Relaxed structures: Y0.5Bi0.5Sc0.75Lu0.25O3/KTa0.25Nb0.75O3 on Ba0.5Pb0.5Zr0.5Ge0.5O3(001)

Each layer is strained to the substrate's lattice, and an alloy is one ordered cell. In a superlattice, the layers' middles were held while the interfaces relaxed.

Bulk Y0.5Bi0.5Sc0.75Lu0.25O3, strained in its (001) plane, started from a⁻a⁻c⁺ tilts (Y0.5Bi0.5Sc0.75Lu0.25O3), relaxed in r2SCAN:
{"group": "P-1", "cell": {"a": 5.691, "b": 5.691, "c": 8.033, "alpha": 90.34, "beta": 90.51, "gamma": 90.0}, "sites": [["Bi", "2i", 0.4617, 0.9873, 0.2465], ["Lu", "1h", 0.5, 0.5, 0.5], ["O", "2i", 0.035, 0.1299, 0.249], ["O", "2i", 0.1781, 0.6881, 0.4332], ["O", "2i", 0.1871, 0.6837, 0.0558], ["O", "2i", 0.2988, 0.2005, 0.9333], ["O", "2i", 0.3029, 0.1853, 0.5692], ["O", "2i", 0.4397, 0.6218, 0.7564], ["Sc", "1a", 0, 0, 0], ["Sc", "1b", 0, 0, 0.5], ["Sc", "1e", 0.5, 0.5, 0], ["Y", "2i", 0.0492, 0.4892, 0.7582]]}

Bulk Y0.5Bi0.5Sc0.75Lu0.25O3, strained in its (001) plane, started from a⁻a⁻c⁻ tilts (Y0.5Bi0.5Sc0.75Lu0.25O3), relaxed in r2SCAN:
{"group": "P-1", "cell": {"a": 5.691, "b": 5.691, "c": 8.309, "alpha": 90.05, "beta": 90.96, "gamma": 90.0}, "sites": [["Bi", "2i", 0.4328, 0.0045, 0.2744], ["Lu", "1h", 0.5, 0.5, 0.5], ["O", "2i", 0.0311, 0.1112, 0.2503], ["O", "2i", 0.1865, 0.315, 0.9614], ["O", "2i", 0.1883, 0.7068, 0.4206], ["O", "2i", 0.2768, 0.7772, 0.06], ["O", "2i", 0.3178, 0.1671, 0.5241], ["O", "2i", 0.4776, 0.4048, 0.2428], ["Sc", "1a", 0, 0, 0], ["Sc", "1b", 0, 0, 0.5], ["Sc", "1e", 0.5, 0.5, 0], ["Y", "2i", 0.0581, 0.5017, 0.2084]]}

A superlattice of the two layers (6 Bi, 11 K, 3 Lu, 8 Nb, 72 O, 10 Sc, 3 Ta and 7 Y atoms), relaxed in r2SCAN:
120
Lattice="5.691 0 0 0 5.691 0 -0.1557 -0.2317 48.0186" pbc="T T T"
Ta 5.584 0.023 0.005
Sc 2.89 2.906 0.009
O 4.023 1.087 0.085
O 4.625 4.001 0.084
O 0.124 0.016 1.93
K 0.055 2.807 2.064
O 2.721 2.855 2.064
K 2.852 5.654 2.064
Nb 0.141 -0.012 4.023
O 1.391 1.391 4.033
O 4.249 1.415 3.959
Nb 2.988 2.833 3.956
O 1.378 4.273 4.031
O 4.249 4.26 3.961
K 2.882 -0.005 5.995
O 5.662 -0.003 5.979
K 0.03 2.84 5.998
O 2.839 2.843 5.995
Ta 0 0 7.968
O 1.421 1.421 7.968
O 4.27 1.421 7.968
Nb 2.845 2.846 7.968
O 1.421 4.27 7.968
O 4.27 4.27 7.968
O 0 0 9.959
K 2.845 0 9.963
K 0 2.845 9.963
O 2.845 2.846 9.959
Nb 0 0 11.952
O 1.423 1.423 11.952
O 4.268 1.423 11.952
Nb 2.845 2.846 11.952
O 1.423 4.268 11.952
O 4.268 4.268 11.952
O 0 0 13.944
K 2.846 0 13.941
K 0 2.846 13.94
O 2.846 2.846 13.945
Ta 0.002 0.107 15.945
O 1.412 1.388 15.907
Nb 2.832 2.953 15.932
O 1.423 4.234 15.915
O 4.276 1.389 15.961
O 4.253 4.234 15.972
O 0.084 -0.028 17.932
K 2.833 0.061 17.907
O 2.736 2.778 17.929
K -0.001 2.901 17.902
O 4.315 1.411 19.767
O 4.236 4.258 19.776
Nb 2.868 3.001 19.912
Nb -0.036 0.125 19.953
O 1.436 4.222 20.071
O 1.507 1.245 20.199
O 5.188 -0.065 21.833
O 3.147 2.666 21.792
K 0.021 2.978 21.924
Y 2.902 0.403 22.122
O 1.357 1.567 23.507
O 1.92 4.672 23.465
Sc 0.152 -0.005 23.938
Sc 2.819 2.886 23.899
O 3.995 1.082 24.144
O 4.571 4.024 24.447
Y 2.96 5.436 25.74
O 0.77 0.124 25.926
Bi -0.065 2.654 25.854
O 2.176 3.213 25.856
O 3.946 1.012 27.28
O 4.66 3.921 27.374
Sc 0.004 -0.035 27.917
Lu 2.844 2.816 27.919
O 1.075 1.654 28.497
O 1.733 4.596 28.519
Bi 0.053 3.009 29.946
O 4.903 5.429 29.937
Y 2.731 0.218 30.025
O 3.505 2.432 29.986
O 1.084 1.616 31.417
O 1.743 4.541 31.504
Sc -0.06 -0.089 31.953
Sc 2.786 2.756 31.953
O 3.828 0.972 32.401
O 4.487 3.897 32.488
Bi 5.547 2.521 33.933
O 2.081 3.082 33.909
Y 2.835 5.305 33.895
O 0.668 0.093 33.953
O 3.835 0.894 35.433
O 4.556 3.847 35.413
Sc -0.084 -0.125 35.969
Lu 2.762 2.721 35.969
O 0.967 1.594 36.525
O 1.688 4.548 36.505
Y 2.688 0.137 38.043
O 3.443 2.359 38.029
Bi -0.024 2.921 38.005
O 4.856 5.349 37.985
O 1.04 1.541 39.442
O 1.689 4.467 39.525
Sc -0.105 -0.156 39.975
Sc 2.73 2.688 39.979
O 3.785 0.908 40.434
O 4.426 3.841 40.537
O 2.026 3.017 41.925
Y 2.8 5.235 41.928
O 0.635 0.022 41.967
Bi 5.479 2.454 41.959
O 3.826 0.829 43.45
O 4.543 3.754 43.481
Sc -0.079 -0.185 43.957
Lu 2.689 2.642 43.976
O 1.677 4.485 44.501
O 0.99 1.46 44.599
O 3.321 2.331 46.025
O 4.887 5.279 45.991
Y 2.595 0.101 46.051
Bi 5.535 2.888 46.065
O 1.461 4.326 47.54
O 1.012 1.31 47.556
